Relaxed structures from a DFT study of these cases:
- tricarbonyl(trimethylenemethane)ruthenium adsorbed on a full inhibitor layer of pyrrole (bound by pyrrole → C4H4N* + ½ H2; 3.9 per nm²) on bare TiN(100)
- the reaction Ru(tmm)(CO)3 → Ru(tmm)(CO)2* + CO* (Ru(tmm)(CO)3 = tricarbonyl(trimethylenemethane)ruthenium) at a full inhibitor layer of pyrrole (bound by pyrrole → C4H4N* + ½ H2; 3.9 per nm²) on bare TiN(100)
- the reaction [C4H4N]* + Ru(tmm)(CO)3 → [C4H4N]Ru(tmm)(CO)2* + CO (Ru(tmm)(CO)3 = tricarbonyl(trimethylenemethane)ruthenium) at a full inhibitor layer of pyrrole (bound by pyrrole → C4H4N* + ½ H2; 3.9 per nm²) on bare TiN(100)
- tricarbonyl(trimethylenemethane)ruthenium adsorbed on a full inhibitor layer of pyrrole (bound by pyrrole → C4H4N* + ½ H2; 3.9 per nm²), less one molecule per cell, on bare TiN(100)
- the reaction [C4H4N]* + Ru(tmm)(CO)3 → [C4H4N]Ru(tmm)(CO)2* + CO (Ru(tmm)(CO)3 = tricarbonyl(trimethylenemethane)ruthenium) at a full inhibitor layer of pyrrole (bound by pyrrole → C4H4N* + ½ H2; 3.9 per nm²), less one molecule per cell, on bare TiN(100)
- the reaction Ru(tmm)(CO)3 → Ru(tmm)(CO)2* + CO* (Ru(tmm)(CO)3 = tricarbonyl(trimethylenemethane)ruthenium) at a full inhibitor layer of pyrrole (bound by pyrrole → C4H4N* + ½ H2; 3.9 per nm²), less one molecule per cell, on bare TiN(100)

They can include metastable forms and reference structures, such as a clean host or a free molecule. Learned potentials proposed many of the starting structures, and made any amorphous part.

A slab (C31H30N86O3RuTi80), relaxed in r2SCAN+rVV10 with the first 80 atoms held:
231
Lattice="13.3585 0 0 0 13.3585 0 0 0 27.5" pbc="T T F"
N 0 0 6
N 6.679 0 6
Ti 4.676 0.668 6
Ti 11.355 0.668 6
N 2.672 1.336 6
N 9.351 1.336 6
Ti 0.668 2.004 6
Ti 7.347 2.004 6
N 5.343 2.672 6
N 12.023 2.672 6
Ti 3.34 3.34 6
Ti 10.019 3.34 6
N 1.336 4.008 6
N 8.015 4.008 6
Ti 6.011 4.676 6
Ti 12.691 4.676 6
N 4.008 5.343 6
N 10.687 5.343 6
Ti 2.004 6.011 6
Ti 8.683 6.011 6
N 0 6.679 6
N 6.679 6.679 6
Ti 4.676 7.347 6
Ti 11.355 7.347 6
N 2.672 8.015 6
N 9.351 8.015 6
Ti 0.668 8.683 6
Ti 7.347 8.683 6
N 5.343 9.351 6
N 12.023 9.351 6
Ti 3.34 10.019 6
Ti 10.019 10.019 6
N 1.336 10.687 6
N 8.015 10.687 6
Ti 6.011 11.355 6
Ti 12.691 11.355 6
N 4.008 12.023 6
N 10.687 12.023 6
Ti 2.004 12.691 6
Ti 8.683 12.691 6
Ti 0 0 8.112
Ti 6.679 0 8.112
N 4.676 0.668 8.112
N 11.355 0.668 8.112
Ti 2.672 1.336 8.112
Ti 9.351 1.336 8.112
N 0.668 2.004 8.112
N 7.347 2.004 8.112
Ti 5.343 2.672 8.112
Ti 12.023 2.672 8.112
N 3.34 3.34 8.112
N 10.019 3.34 8.112
Ti 1.336 4.008 8.112
Ti 8.015 4.008 8.112
N 6.011 4.676 8.112
N 12.691 4.676 8.112
Ti 4.008 5.343 8.112
Ti 10.687 5.343 8.112
N 2.004 6.011 8.112
N 8.683 6.011 8.112
Ti 0 6.679 8.112
Ti 6.679 6.679 8.112
N 4.676 7.347 8.112
N 11.355 7.347 8.112
Ti 2.672 8.015 8.112
Ti 9.351 8.015 8.112
N 0.668 8.683 8.112
N 7.347 8.683 8.112
Ti 5.343 9.351 8.112
Ti 12.023 9.351 8.112
N 3.34 10.019 8.112
N 10.019 10.019 8.112
Ti 1.336 10.687 8.112
Ti 8.015 10.687 8.112
N 6.011 11.355 8.112
N 12.691 11.355 8.112
Ti 4.008 12.023 8.112
Ti 10.687 12.023 8.112
N 2.004 12.691 8.112
N 8.683 12.691 8.112
N -0.001 0.005 10.247
Ti 4.686 0.702 10.231
Ti 11.343 0.669 10.235
Ti 0.658 2.018 10.246
Ti 7.337 2.002 10.214
N 12.018 2.674 10.239
Ti 3.344 3.336 10.218
Ti 10.014 3.312 10.241
Ti 6.002 4.645 10.234
Ti 12.681 4.685 10.222
N 4.012 5.353 10.25
Ti 1.993 6.005 10.2
Ti 8.688 6.032 10.212
Ti 11.357 7.348 10.217
Ti 4.693 7.383 10.242
N 2.677 8.011 10.248
Ti 0.677 8.688 10.228
Ti 7.355 8.679 10.225
N 12.028 9.352 10.242
Ti 3.33 10.019 10.229
Ti 10.017 10.005 10.23
N 8.019 10.692 10.243
Ti 6.001 11.323 10.229
Ti 12.71 11.354 10.23
N 4.011 12.03 10.246
N 10.693 12.016 10.25
Ti 2.001 12.67 10.231
Ti 8.699 12.714 10.229
N 6.678 13.35 10.25
N 2.666 1.333 10.25
N 9.346 1.335 10.253
N 5.34 2.674 10.252
N 1.331 4.01 10.253
N 8.015 4.009 10.25
N 10.679 5.339 10.252
N -0.001 6.682 10.255
N 6.678 6.671 10.252
N 9.356 8.016 10.259
N 5.345 9.352 10.256
N 1.34 10.685 10.257
Ti 0.014 0.003 12.245
N 2.039 6.004 12.224
Ti 12.042 9.344 12.242
Ti 8.018 10.678 12.235
Ti 4.005 12.023 12.238
Ti 6.684 0.013 12.261
Ti 2.67 1.355 12.253
N 7.314 2.011 12.281
Ti 12.003 2.675 12.279
N 9.999 3.344 12.346
N 3.316 3.354 12.306
Ti 1.33 4.027 12.304
Ti 8.003 3.985 12.253
N 12.653 4.682 12.294
Ti 4.011 5.338 12.251
Ti 10.661 5.365 12.28
N 8.666 5.981 12.277
Ti 6.698 6.684 12.259
N 11.382 7.356 12.311
Ti 2.673 8.005 12.261
N 0.67 8.661 12.309
N 7.37 8.682 12.319
N 3.337 10.022 12.331
N 6.019 11.367 12.342
N 12.697 11.358 12.337
Ti 10.691 12.017 12.288
N 8.685 12.672 12.324
N 4.673 0.662 12.354
N 11.358 0.664 12.353
Ti 9.349 1.312 12.425
N 0.667 2.011 12.394
N 6.013 4.678 12.369
Ti 0.002 6.671 12.395
N 4.681 7.344 12.373
Ti 9.38 8.035 12.431
N 10.027 10.015 12.364
N 2.011 12.7 12.374
Ti 5.329 2.67 12.47
Ti 5.346 9.366 12.457
Ti 1.334 10.695 12.459
N 8.962 1.283 14.449
N 0.518 6.299 14.434
N 5.069 2.69 14.51
O 11.837 2.765 14.54
N 9.449 7.553 14.451
N 5.443 9.483 14.5
N 1.191 10.498 14.509
H 13.354 4.23 14.584
C 0.784 4.956 14.671
H 11.336 6.549 14.701
H 12.44 10.115 14.701
O 10.828 12.024 14.661
H 4.162 0.777 14.845
H 8.195 12.667 14.776
H 9.309 3.349 14.853
C 10.268 6.52 14.879
C 1.613 6.973 14.898
H 4.717 7.54 14.943
H 1.644 8.055 14.88
H 7.428 8.058 14.91
H 6.202 11.456 14.865
H 5.83 4.625 14.991
C 8.233 7.35 15.045
C 8.168 0.344 15.078
H 3.241 10.63 15.132
C 8.793 2.451 15.153
C 0.057 10.078 15.169
C 4.387 1.752 15.254
C 5.288 3.759 15.343
C 2.025 4.797 15.275
C 5.086 8.465 15.35
C 5.895 10.516 15.296
C 11.863 1.953 15.37
C 2.559 6.092 15.419
C 2.227 10.387 15.412
H 1.375 1.088 15.518
C 11.318 12.677 15.483
H 2.471 3.871 15.61
H 1.124 12.622 15.686
C 9.569 5.699 15.755
C 8.262 6.217 15.85
H 3.481 6.349 15.913
C 0.924 0.261 16.06
C 7.54 0.906 16.177
C 7.942 2.256 16.225
H 9.979 4.863 16.303
C 4.197 2.213 16.544
H 7.454 5.85 16.465
C 0.364 9.703 16.461
Ru 12.138 0.602 16.619
C 4.78 3.501 16.601
C 1.756 9.915 16.62
C 5.823 10.15 16.627
C 5.306 8.834 16.661
H 6.879 0.399 16.864
H 7.639 2.999 16.945
H 13.027 9.317 17.192
H 3.717 1.674 17.347
H 0.706 2.607 17.3
C 0.682 0.441 17.46
H 4.822 4.161 17.455
H 5.117 8.23 17.536
H 2.354 9.727 17.498
H 6.108 10.762 17.47
C 10.661 0.886 17.845
C 0.282 1.762 17.831
H 0.133 11.728 17.762
C 13.329 12.742 18.1
O 9.863 1.048 18.641
H 13.321 1.948 18.849
H 13.004 12.882 19.125

A slab (C31H30N86O3RuTi80), relaxed in r2SCAN+rVV10 with the first 80 atoms held:
231
Lattice="13.3585 0 0 0 13.3585 0 0 0 27.5" pbc="T T F"
N 0 0 6
N 6.679 0 6
Ti 4.676 0.668 6
Ti 11.355 0.668 6
N 2.672 1.336 6
N 9.351 1.336 6
Ti 0.668 2.004 6
Ti 7.347 2.004 6
N 5.343 2.672 6
N 12.023 2.672 6
Ti 3.34 3.34 6
Ti 10.019 3.34 6
N 1.336 4.008 6
N 8.015 4.008 6
Ti 6.011 4.676 6
Ti 12.691 4.676 6
N 4.008 5.343 6
N 10.687 5.343 6
Ti 2.004 6.011 6
Ti 8.683 6.011 6
N 0 6.679 6
N 6.679 6.679 6
Ti 4.676 7.347 6
Ti 11.355 7.347 6
N 2.672 8.015 6
N 9.351 8.015 6
Ti 0.668 8.683 6
Ti 7.347 8.683 6
N 5.343 9.351 6
N 12.023 9.351 6
Ti 3.34 10.019 6
Ti 10.019 10.019 6
N 1.336 10.687 6
N 8.015 10.687 6
Ti 6.011 11.355 6
Ti 12.691 11.355 6
N 4.008 12.023 6
N 10.687 12.023 6
Ti 2.004 12.691 6
Ti 8.683 12.691 6
Ti 0 0 8.112
Ti 6.679 0 8.112
N 4.676 0.668 8.112
N 11.355 0.668 8.112
Ti 2.672 1.336 8.112
Ti 9.351 1.336 8.112
N 0.668 2.004 8.112
N 7.347 2.004 8.112
Ti 5.343 2.672 8.112
Ti 12.023 2.672 8.112
N 3.34 3.34 8.112
N 10.019 3.34 8.112
Ti 1.336 4.008 8.112
Ti 8.015 4.008 8.112
N 6.011 4.676 8.112
N 12.691 4.676 8.112
Ti 4.008 5.343 8.112
Ti 10.687 5.343 8.112
N 2.004 6.011 8.112
N 8.683 6.011 8.112
Ti 0 6.679 8.112
Ti 6.679 6.679 8.112
N 4.676 7.347 8.112
N 11.355 7.347 8.112
Ti 2.672 8.015 8.112
Ti 9.351 8.015 8.112
N 0.668 8.683 8.112
N 7.347 8.683 8.112
Ti 5.343 9.351 8.112
Ti 12.023 9.351 8.112
N 3.34 10.019 8.112
N 10.019 10.019 8.112
Ti 1.336 10.687 8.112
Ti 8.015 10.687 8.112
N 6.011 11.355 8.112
N 12.691 11.355 8.112
Ti 4.008 12.023 8.112
Ti 10.687 12.023 8.112
N 2.004 12.691 8.112
N 8.683 12.691 8.112
N 0 0.004 10.247
Ti 4.692 0.701 10.231
Ti 11.347 0.68 10.241
N 2.665 1.333 10.249
Ti 7.337 2.004 10.214
N 12.018 2.673 10.225
Ti 3.345 3.335 10.218
N 8.018 4.01 10.249
Ti 5.999 4.646 10.227
Ti 12.673 4.669 10.238
N 4.011 5.354 10.249
Ti 1.99 6.006 10.2
Ti 8.69 6.032 10.211
Ti 11.36 7.345 10.22
Ti 4.693 7.385 10.241
N 2.676 8.011 10.248
Ti 0.677 8.691 10.23
Ti 7.356 8.68 10.224
N 12.028 9.351 10.244
Ti 3.33 10.02 10.23
Ti 10.018 10.001 10.229
N 8.02 10.693 10.243
Ti 6.001 11.323 10.23
Ti 12.709 11.354 10.228
N 4.011 12.031 10.247
N 10.693 12.016 10.248
Ti 2.002 12.669 10.23
Ti 8.7 12.715 10.225
N 9.346 1.337 10.26
Ti 0.645 2.022 10.252
N 5.34 2.674 10.251
Ti 10.03 3.307 10.265
N 1.33 4.01 10.254
N 10.679 5.336 10.26
N -0.001 6.679 10.256
N 6.678 6.673 10.25
N 9.357 8.015 10.259
N 5.345 9.353 10.256
N 1.34 10.686 10.259
N 6.68 13.35 10.252
Ti 2.672 1.355 12.247
Ti 8.004 3.99 12.249
Ti 4.012 5.34 12.249
N 2.043 6.008 12.228
Ti 12.044 9.344 12.247
Ti 8.021 10.676 12.233
Ti 4.007 12.025 12.239
Ti 0.021 0 12.251
Ti 6.683 0.01 12.269
N 11.352 0.644 12.329
N 7.312 2.014 12.275
Ti 12.002 2.64 12.343
N 3.317 3.354 12.309
Ti 1.335 4.032 12.304
N 12.66 4.687 12.301
Ti 10.659 5.362 12.295
N 8.663 5.985 12.276
Ti 6.697 6.687 12.256
N 11.383 7.354 12.317
Ti 2.67 8.009 12.26
N 0.672 8.663 12.313
N 7.368 8.684 12.316
N 3.334 10.025 12.333
N 6.02 11.367 12.343
N 12.698 11.356 12.328
Ti 10.693 12.026 12.291
N 8.688 12.671 12.31
N 4.675 0.665 12.365
Ti 9.335 1.316 12.443
N 0.684 2.004 12.367
N 9.98 3.349 12.372
N 6.013 4.682 12.354
Ti 13.355 6.661 12.398
N 4.681 7.346 12.372
Ti 9.381 8.032 12.433
N 10.027 10.014 12.362
N 2.013 12.7 12.368
Ti 5.332 2.675 12.474
Ti 5.346 9.366 12.459
Ti 1.331 10.7 12.471
N 8.874 1.227 14.45
N 0.505 6.255 14.426
N 9.447 7.555 14.45
C 11.802 2.638 14.52
N 5.116 2.773 14.511
H 0.111 4.152 14.528
N 5.426 9.475 14.5
N 1.141 10.553 14.523
O 10.862 12.138 14.593
C 0.845 4.929 14.657
H 11.295 6.482 14.708
H 12.382 10.197 14.692
H 8.237 12.554 14.734
H 4.242 0.864 14.931
H 9.08 3.3 14.91
H 5.856 4.739 14.908
C 10.224 6.487 14.874
C 1.539 6.987 14.933
H 4.717 7.521 14.931
H 1.509 8.067 14.913
H 7.445 8.134 14.902
H 6.171 11.451 14.878
H 1.26 13.351 14.942
C 8.128 0.222 15.046
H 1.289 1.844 15.007
C 8.22 7.395 15.037
C 8.639 2.356 15.191
C 13.356 10.11 15.156
H 3.186 10.656 15.173
C 11.362 13.005 15.195
C 4.476 1.85 15.305
C 5.337 3.879 15.301
C 2.066 4.838 15.314
C 5.073 8.45 15.343
C 5.864 10.508 15.303
C 2.166 10.412 15.435
C 0.974 0.907 15.455
C 2.513 6.16 15.489
O 11.496 3.041 15.568
H 2.556 3.938 15.657
C 9.487 5.688 15.742
C 8.202 6.257 15.834
H 3.398 6.473 16.017
C 7.483 0.711 16.169
Ru 12.202 0.931 16.241
C 7.812 2.078 16.262
H 9.86 4.836 16.29
H 7.379 5.919 16.445
C 0.29 9.693 16.439
C 4.309 2.353 16.582
C 4.867 3.654 16.579
C 1.681 9.896 16.62
C 5.787 10.136 16.632
C 5.281 8.815 16.657
H 6.862 0.143 16.845
H 0.397 12.064 16.798
C 0.822 0.844 16.872
H 7.465 2.781 17.001
H 0.629 2.99 17.129
H 12.943 9.304 17.157
C 0.181 12.99 17.311
H 3.854 1.837 17.414
H 4.916 4.344 17.408
C 0.378 2.015 17.534
H 5.093 8.206 17.529
H 2.267 9.682 17.5
H 6.063 10.745 17.479
C 10.825 0.887 17.573
O 10.093 0.776 18.442
H 13.277 12.895 18.359
H 0.155 1.969 18.592

A slab (C31H30N86O3RuTi80), relaxed in r2SCAN+rVV10 with the first 80 atoms held:
231
Lattice="13.3585 0 0 0 13.3585 0 0 0 27.5" pbc="T T F"
N 0 0 6
N 6.679 0 6
Ti 4.676 0.668 6
Ti 11.355 0.668 6
N 2.672 1.336 6
N 9.351 1.336 6
Ti 0.668 2.004 6
Ti 7.347 2.004 6
N 5.343 2.672 6
N 12.023 2.672 6
Ti 3.34 3.34 6
Ti 10.019 3.34 6
N 1.336 4.008 6
N 8.015 4.008 6
Ti 6.011 4.676 6
Ti 12.691 4.676 6
N 4.008 5.343 6
N 10.687 5.343 6
Ti 2.004 6.011 6
Ti 8.683 6.011 6
N 0 6.679 6
N 6.679 6.679 6
Ti 4.676 7.347 6
Ti 11.355 7.347 6
N 2.672 8.015 6
N 9.351 8.015 6
Ti 0.668 8.683 6
Ti 7.347 8.683 6
N 5.343 9.351 6
N 12.023 9.351 6
Ti 3.34 10.019 6
Ti 10.019 10.019 6
N 1.336 10.687 6
N 8.015 10.687 6
Ti 6.011 11.355 6
Ti 12.691 11.355 6
N 4.008 12.023 6
N 10.687 12.023 6
Ti 2.004 12.691 6
Ti 8.683 12.691 6
Ti 0 0 8.112
Ti 6.679 0 8.112
N 4.676 0.668 8.112
N 11.355 0.668 8.112
Ti 2.672 1.336 8.112
Ti 9.351 1.336 8.112
N 0.668 2.004 8.112
N 7.347 2.004 8.112
Ti 5.343 2.672 8.112
Ti 12.023 2.672 8.112
N 3.34 3.34 8.112
N 10.019 3.34 8.112
Ti 1.336 4.008 8.112
Ti 8.015 4.008 8.112
N 6.011 4.676 8.112
N 12.691 4.676 8.112
Ti 4.008 5.343 8.112
Ti 10.687 5.343 8.112
N 2.004 6.011 8.112
N 8.683 6.011 8.112
Ti 0 6.679 8.112
Ti 6.679 6.679 8.112
N 4.676 7.347 8.112
N 11.355 7.347 8.112
Ti 2.672 8.015 8.112
Ti 9.351 8.015 8.112
N 0.668 8.683 8.112
N 7.347 8.683 8.112
Ti 5.343 9.351 8.112
Ti 12.023 9.351 8.112
N 3.34 10.019 8.112
N 10.019 10.019 8.112
Ti 1.336 10.687 8.112
Ti 8.015 10.687 8.112
N 6.011 11.355 8.112
N 12.691 11.355 8.112
Ti 4.008 12.023 8.112
Ti 10.687 12.023 8.112
N 2.004 12.691 8.112
N 8.683 12.691 8.112
N 0 0.004 10.246
Ti 4.692 0.7 10.232
Ti 11.347 0.68 10.242
N 2.665 1.333 10.249
Ti 7.336 2.004 10.214
N 12.018 2.673 10.226
Ti 3.345 3.335 10.218
N 8.018 4.01 10.249
Ti 5.999 4.647 10.227
Ti 12.673 4.669 10.239
N 4.01 5.354 10.249
Ti 1.99 6.007 10.2
Ti 8.69 6.032 10.211
N 6.678 6.673 10.25
Ti 11.359 7.345 10.219
Ti 4.692 7.384 10.241
N 2.676 8.011 10.248
Ti 0.677 8.692 10.23
Ti 7.355 8.68 10.224
N 12.029 9.351 10.244
Ti 3.33 10.02 10.23
Ti 10.019 10.002 10.228
N 8.02 10.693 10.242
Ti 6.001 11.325 10.23
Ti 12.71 11.354 10.227
N 4.011 12.031 10.247
N 10.693 12.017 10.247
Ti 2.002 12.67 10.23
Ti 8.699 12.715 10.225
N 9.346 1.337 10.26
Ti 0.644 2.021 10.251
N 5.339 2.674 10.251
Ti 10.031 3.307 10.265
N 1.33 4.01 10.254
N 10.679 5.336 10.26
N 13.357 6.679 10.256
N 9.357 8.015 10.259
N 5.345 9.353 10.257
N 1.34 10.686 10.259
N 6.68 13.35 10.253
Ti 0.019 0 12.25
Ti 2.671 1.355 12.247
Ti 8.003 3.991 12.249
Ti 4.012 5.34 12.25
N 2.041 6.006 12.225
Ti 12.044 9.345 12.247
Ti 8.02 10.675 12.231
Ti 4.008 12.025 12.24
Ti 6.686 0.011 12.273
N 11.352 0.643 12.33
N 7.312 2.015 12.276
Ti 12.004 2.64 12.345
N 3.317 3.354 12.308
Ti 1.333 4.033 12.302
N 12.66 4.688 12.303
Ti 10.659 5.36 12.295
N 8.663 5.985 12.275
Ti 6.697 6.688 12.256
N 11.382 7.355 12.316
Ti 2.67 8.007 12.262
N 0.671 8.664 12.312
N 7.368 8.684 12.317
N 3.333 10.025 12.333
N 6.021 11.367 12.343
N 12.697 11.356 12.326
Ti 10.692 12.024 12.291
N 8.689 12.67 12.305
N 4.675 0.665 12.365
Ti 9.338 1.318 12.441
N 0.683 2.003 12.367
N 9.98 3.349 12.373
N 6.013 4.682 12.355
Ti 13.355 6.665 12.397
N 4.681 7.346 12.373
Ti 9.382 8.033 12.43
N 10.027 10.014 12.363
N 2.014 12.699 12.369
Ti 5.33 2.674 12.473
Ti 5.346 9.367 12.46
Ti 1.33 10.7 12.471
N 8.864 1.215 14.448
N 0.517 6.284 14.429
N 9.445 7.553 14.449
C 11.797 2.635 14.52
N 5.107 2.768 14.511
N 5.423 9.487 14.501
N 1.132 10.556 14.522
H 0.071 4.194 14.552
O 10.854 12.133 14.59
C 0.826 4.952 14.667
H 11.295 6.485 14.708
H 12.375 10.184 14.683
H 8.218 12.541 14.708
H 4.219 0.864 14.922
H 9.074 3.281 14.933
H 5.857 4.729 14.915
C 10.224 6.487 14.873
C 1.58 6.993 14.911
H 4.741 7.525 14.935
H 1.576 8.075 14.89
H 7.441 8.127 14.902
H 6.133 11.477 14.875
H 1.236 13.34 14.935
C 8.101 0.208 15.021
H 1.269 1.833 15.003
C 8.218 7.39 15.036
C 13.349 10.099 15.149
C 8.627 2.335 15.2
H 3.173 10.676 15.183
C 11.346 13.003 15.195
C 4.455 1.849 15.299
C 5.33 3.871 15.304
C 2.059 4.834 15.296
C 5.075 8.462 15.346
C 5.833 10.533 15.303
C 2.155 10.419 15.437
C 0.952 0.896 15.451
C 2.544 6.145 15.451
O 11.48 3.038 15.566
H 2.532 3.924 15.638
C 9.489 5.685 15.74
C 8.202 6.251 15.832
H 3.446 6.435 15.961
C 7.445 0.689 16.142
Ru 12.183 0.929 16.242
C 7.783 2.051 16.256
H 9.863 4.834 16.288
H 7.38 5.91 16.444
C 0.282 9.675 16.429
C 4.283 2.351 16.576
C 4.849 3.648 16.578
C 1.67 9.89 16.617
C 5.746 10.168 16.633
C 5.261 8.839 16.661
H 6.813 0.117 16.804
H 0.369 12.053 16.792
C 0.803 0.831 16.868
H 7.431 2.748 16.998
H 0.621 2.977 17.131
H 12.935 9.275 17.141
C 0.158 12.979 17.308
H 3.819 1.837 17.404
H 4.899 4.336 17.409
C 0.367 2.002 17.534
H 5.073 8.232 17.533
H 2.255 9.675 17.498
H 6.001 10.786 17.48
C 10.805 0.883 17.575
O 10.073 0.768 18.443
H 13.26 12.883 18.357
H 0.147 1.955 18.593

A slab (C24H24N86Ti80), relaxed in r2SCAN+rVV10 with the first 80 atoms held:
214
Lattice="13.3585 0 0 0 13.3585 0 0 0 25" pbc="T T F"
N 0 0 6
N 6.679 0 6
Ti 4.676 0.668 6
Ti 11.355 0.668 6
N 2.672 1.336 6
N 9.351 1.336 6
Ti 0.668 2.004 6
Ti 7.347 2.004 6
N 5.343 2.672 6
N 12.023 2.672 6
Ti 3.34 3.34 6
Ti 10.019 3.34 6
N 1.336 4.008 6
N 8.015 4.008 6
Ti 6.011 4.676 6
Ti 12.691 4.676 6
N 4.008 5.343 6
N 10.687 5.343 6
Ti 2.004 6.011 6
Ti 8.683 6.011 6
N 0 6.679 6
N 6.679 6.679 6
Ti 4.676 7.347 6
Ti 11.355 7.347 6
N 2.672 8.015 6
N 9.351 8.015 6
Ti 0.668 8.683 6
Ti 7.347 8.683 6
N 5.343 9.351 6
N 12.023 9.351 6
Ti 3.34 10.019 6
Ti 10.019 10.019 6
N 1.336 10.687 6
N 8.015 10.687 6
Ti 6.011 11.355 6
Ti 12.691 11.355 6
N 4.008 12.023 6
N 10.687 12.023 6
Ti 2.004 12.691 6
Ti 8.683 12.691 6
Ti 0 0 8.112
Ti 6.679 0 8.112
N 4.676 0.668 8.112
N 11.355 0.668 8.112
Ti 2.672 1.336 8.112
Ti 9.351 1.336 8.112
N 0.668 2.004 8.112
N 7.347 2.004 8.112
Ti 5.343 2.672 8.112
Ti 12.023 2.672 8.112
N 3.34 3.34 8.112
N 10.019 3.34 8.112
Ti 1.336 4.008 8.112
Ti 8.015 4.008 8.112
N 6.011 4.676 8.112
N 12.691 4.676 8.112
Ti 4.008 5.343 8.112
Ti 10.687 5.343 8.112
N 2.004 6.011 8.112
N 8.683 6.011 8.112
Ti 0 6.679 8.112
Ti 6.679 6.679 8.112
N 4.676 7.347 8.112
N 11.355 7.347 8.112
Ti 2.672 8.015 8.112
Ti 9.351 8.015 8.112
N 0.668 8.683 8.112
N 7.347 8.683 8.112
Ti 5.343 9.351 8.112
Ti 12.023 9.351 8.112
N 3.34 10.019 8.112
N 10.019 10.019 8.112
Ti 1.336 10.687 8.112
Ti 8.015 10.687 8.112
N 6.011 11.355 8.112
N 12.691 11.355 8.112
Ti 4.008 12.023 8.112
Ti 10.687 12.023 8.112
N 2.004 12.691 8.112
N 8.683 12.691 8.112
N 0.001 0.002 10.246
Ti 4.682 0.685 10.238
Ti 11.338 0.667 10.23
N 2.67 1.328 10.25
Ti 0.673 2.012 10.234
Ti 7.344 2.003 10.225
N 12.022 2.675 10.244
Ti 3.349 3.334 10.224
Ti 10.012 3.332 10.233
N 1.334 4.007 10.25
N 8.015 4.011 10.249
Ti 6.006 4.65 10.24
Ti 12.685 4.696 10.225
Ti 1.997 6.001 10.197
Ti 8.689 6.033 10.21
Ti 4.694 7.372 10.244
Ti 11.355 7.355 10.237
N 2.676 8.009 10.249
Ti 0.667 8.687 10.24
Ti 7.354 8.678 10.23
Ti 3.336 10.018 10.219
Ti 10.027 10.006 10.237
N 8.018 10.687 10.245
Ti 5.996 11.335 10.224
Ti 12.695 11.353 10.209
N 10.684 12.02 10.247
Ti 2.01 12.664 10.244
Ti 8.687 12.711 10.189
N 6.677 13.354 10.244
N 9.348 1.343 10.261
N 5.344 2.669 10.254
N 4.015 5.348 10.251
N 10.682 5.346 10.254
N 0 6.684 10.26
N 6.68 6.673 10.254
N 9.356 8.02 10.265
N 5.346 9.351 10.262
N 12.027 9.354 10.26
N 1.334 10.683 10.259
N 4.009 12.023 10.256
Ti 12.021 2.671 12.232
N 2.038 5.994 12.215
Ti 8.026 10.686 12.246
N 8.67 12.667 12.205
Ti 6.71 0.002 12.263
N 4.68 0.648 12.347
N 11.366 0.681 12.347
Ti 2.667 1.344 12.253
N 7.349 2.012 12.325
N 3.324 3.345 12.317
Ti 1.337 4.022 12.297
Ti 8.007 3.999 12.251
N 12.659 4.674 12.319
Ti 4.012 5.336 12.259
Ti 10.663 5.358 12.29
N 8.664 5.985 12.255
Ti 6.694 6.685 12.271
N 11.384 7.36 12.341
Ti 2.685 7.998 12.261
N 0.683 8.665 12.323
Ti 12.033 9.374 12.302
N 3.305 10.007 12.292
N 6.041 11.366 12.289
N 12.654 11.386 12.264
Ti 4.001 12.002 12.302
Ti 10.656 12.038 12.282
Ti 0.005 13.344 12.25
Ti 9.365 1.349 12.408
N 0.665 2.008 12.397
Ti 5.33 2.655 12.449
N 10.014 3.337 12.383
N 6.016 4.676 12.377
Ti 0.006 6.668 12.384
N 4.685 7.347 12.389
Ti 9.379 8.041 12.416
N 7.354 8.697 12.353
Ti 5.369 9.372 12.427
N 10.023 10.025 12.382
Ti 1.343 10.666 12.423
N 2.009 12.687 12.38
N 5.12 9.868 14.447
N 0.771 10.649 14.439
N 9.161 0.71 14.452
N 5.115 2.55 14.496
N 0.589 6.307 14.475
N 9.35 7.48 14.463
H 5.176 12.021 14.461
H 13.066 8.785 14.631
H 0.008 4.252 14.669
C 0.824 4.959 14.707
H 11.175 6.366 14.664
C 9.921 12.955 14.732
H 11.002 12.994 14.668
C 7.873 0.379 14.81
H 4.024 0.726 14.783
H 7.089 1.128 14.802
C 10.098 6.364 14.795
H 1.811 8.024 14.841
C 4.664 11.131 14.807
C 1.741 6.941 14.856
H 7.338 8.026 14.911
C 13.084 9.845 14.856
H 1.324 12.64 14.948
H 6.071 4.375 15.009
C 8.101 7.261 14.982
C 0.607 11.842 15.085
C 4.396 1.635 15.235
C 2.106 4.752 15.21
H 4.684 7.939 15.193
C 9.133 11.929 15.248
C 2.699 6.028 15.298
C 4.509 8.999 15.298
C 7.818 12.433 15.303
C 5.503 3.534 15.37
H 2.54 3.814 15.53
C 9.324 5.457 15.513
C 8.045 6.035 15.637
H 9.475 10.961 15.582
H 3.671 6.244 15.713
H 6.954 11.936 15.716
C 12.299 10.519 15.783
H 9.659 4.523 15.941
C 3.81 11.034 15.898
C 12.861 11.802 15.929
H 7.211 5.647 16.201
C 3.701 9.667 16.208
H 11.463 10.101 16.323
H 3.349 11.857 16.421
C 4.341 2.031 16.559
C 5.056 3.249 16.647
H 12.529 12.589 16.589
H 3.114 9.221 16.997
H 3.861 1.498 17.365
H 5.226 3.84 17.534
